Relaxed structures: Pm-3m CsCl(110) on P42/mnm SnO2(100)

2 cells of CsCl(110) on 3 of SnO2(100), with [1-10] along [01-1]; the film is strained by +0.6% and −4.1% in the plane and +1.1% along its normal. The learned potential PET-MAD placed the film on the substrate, for up to three pairs of terminations. DFT then relaxed up to 6 Å on each side of the interface, with the rest of the substrate held and the rest of the film rigid, and the same atoms of each slab alone.

The strained slab of Pm-3m CsCl(110) alone (14 Cl and 14 Cs atoms), relaxed in r2SCAN+rVV10:
28
Lattice="3.2048 4.7519 0 -6.4097 4.7519 0 0 0 30.72" pbc="T T F"
Cs -0.054 0.861 6.582
Cs -3.257 3.255 6.569
Cl -0.056 4.425 6.589
Cl -3.259 6.808 6.602
Cl -1.661 2.058 9.48
Cs 1.542 3.251 9.493
Cl -4.864 4.435 9.485
Cs -1.661 5.623 9.496
Cs -0.062 0.871 12.443
Cs -3.267 3.247 12.443
Cl -0.062 4.435 12.443
Cl -3.267 6.811 12.443
Cl -1.664 2.059 15.367
Cs 1.541 3.247 15.367
Cl -4.869 4.435 15.367
Cs -1.664 5.623 15.367
Cs -0.062 0.871 18.292
Cs -3.267 3.247 18.292
Cl -0.062 4.435 18.292
Cl -3.267 6.811 18.292
Cl -1.658 2.064 21.25
Cs 1.549 3.256 21.232
Cl -4.863 4.44 21.25
Cs -1.656 5.632 21.232
Cl -0.06 4.432 24.13
Cl -3.265 6.808 24.13
Cs -0.058 0.872 24.151
Cs -3.263 3.248 24.151
